Relaxed crystal structures

Mo3ReSi8 (P4/mmm), relaxed in r2SCAN:
{"group": "P4/mmm", "cell": {"a": 4.516, "c": 7.797}, "sites": [["Re", "1a", 0, 0, 0], ["Mo", "1c", 0.5, 0.5, 0], ["Mo", "2e", 0, 0.5, 0.5], ["Si", "2g", 0, 0, 0.3359], ["Si", "2h", 0.5, 0.5, 0.3338], ["Si", "4i", 0, 0.5, 0.1662]]}

Mo5OsSi12 (C2/m), relaxed in r2SCAN:
{"group": "C2/m", "cell": {"a": 8.431, "b": 9.593, "c": 6.387, "beta": 112.28}, "sites": [["Os", "2a", 0, 0, 0], ["Mo", "4g", 0, 0.3344, 0], ["Mo", "2c", 0, 0, 0.5], ["Mo", "4h", 0, 0.3336, 0.5], ["Si", "4i", 0.3367, 0, 0.1677], ["Si", "4i", 0.332, 0, 0.6664], ["Si", "8j", 0.3331, 0.3319, 0.1674], ["Si", "8j", 0.3351, 0.3329, 0.6669]]}

TaMo3Si8 (P4/mmm), relaxed in r2SCAN:
{"group": "P4/mmm", "cell": {"a": 4.551, "c": 7.903}, "sites": [["Ta", "1a", 0, 0, 0], ["Mo", "1c", 0.5, 0.5, 0], ["Mo", "2e", 0, 0.5, 0.5], ["Si", "2g", 0, 0, 0.3361], ["Si", "2h", 0.5, 0.5, 0.3361], ["Si", "4i", 0, 0.5, 0.1673]]}

Mo3ReSi8 (P3221), relaxed in r2SCAN:
{"group": "P3_221", "cell": {"a": 9.138, "c": 6.592}, "sites": [["Re", "3a", 0.2445, 0, "2/3"], ["Mo", "3a", 0.7482, 0, "2/3"], ["Mo", "6c", 0.2529, 0.5003, 0.6696], ["Si", "6c", 0.0819, 0.1651, 0.6671], ["Si", "6c", 0.5818, 0.1638, 0.6626], ["Si", "6c", 0.0816, 0.6632, 0.6685], ["Si", "6c", 0.5828, 0.6645, 0.6684]]}

Mo3ReSi8 (C2/m), relaxed in r2SCAN:
{"group": "C2/m", "cell": {"a": 9.034, "b": 9.031, "c": 4.504, "beta": 120.08}, "sites": [["Re", "2a", 0, 0, 0], ["Mo", "2b", 0, 0.5, 0], ["Mo", "4e", 0.25, 0.25, 0], ["Si", "4i", 0.1679, 0, 0.6702], ["Si", "4i", 0.6673, 0, 0.67], ["Si", "8j", 0.417, 0.2498, 0.6677]]}

Mo3MnSi8 (C2/m), relaxed in r2SCAN:
{"group": "C2/m", "cell": {"a": 8.975, "b": 8.975, "c": 4.468, "beta": 120.13}, "sites": [["Mn", "2a", 0, 0, 0], ["Mo", "2b", 0, 0.5, 0], ["Mo", "4e", 0.25, 0.25, 0], ["Si", "4i", 0.1643, 0, 0.6713], ["Si", "4i", 0.6719, 0, 0.6713], ["Si", "8j", 0.4179, 0.2539, 0.6719]]}

Mo3ReSi8 (Pm), relaxed in r2SCAN:
{"group": "Pm", "cell": {"a": 6.09, "b": 3.306, "c": 8.324, "beta": 90.13}, "sites": [["Re", "1a", 0.25, 0, 0.335], ["Mo", "1b", 0.2473, 0.5, 0.8341], ["Mo", "1b", 0.7466, 0.5, 0.6726], ["Mo", "1a", 0.7504, 0, 0.1747], ["Si", "1a", 0.0648, 0, 0.6261], ["Si", "1b", 0.4333, 0.5, 0.1252], ["Si", "1b", 0.9313, 0.5, 0.3817], ["Si", "1a", 0.5655, 0, 0.8831], ["Si", "1a", 0.1322, 0, 0.0456], ["Si", "1b", 0.3639, 0.5, 0.5449], ["Si", "1b", 0.8644, 0.5, 0.9635], ["Si", "1a", 0.6329, 0, 0.4627]]}

Mo3ReSi8 (Pmn21), relaxed in r2SCAN:
{"group": "Pmn2_1", "cell": {"a": 6.612, "b": 8.323, "c": 6.088}, "sites": [["Re", "2a", 0, 0.0805, 0.25], ["Mo", "2a", 0, 0.9207, 0.7486], ["Mo", "4b", 0.2498, 0.5807, 0.2462], ["Si", "2a", 0, 0.3732, 0.0645], ["Si", "2a", 0, 0.6301, 0.5642], ["Si", "4b", 0.2504, 0.8717, 0.4315], ["Si", "2a", 0, 0.7921, 0.1312], ["Si", "2a", 0, 0.2095, 0.6322], ["Si", "4b", 0.2507, 0.2906, 0.3633]]}
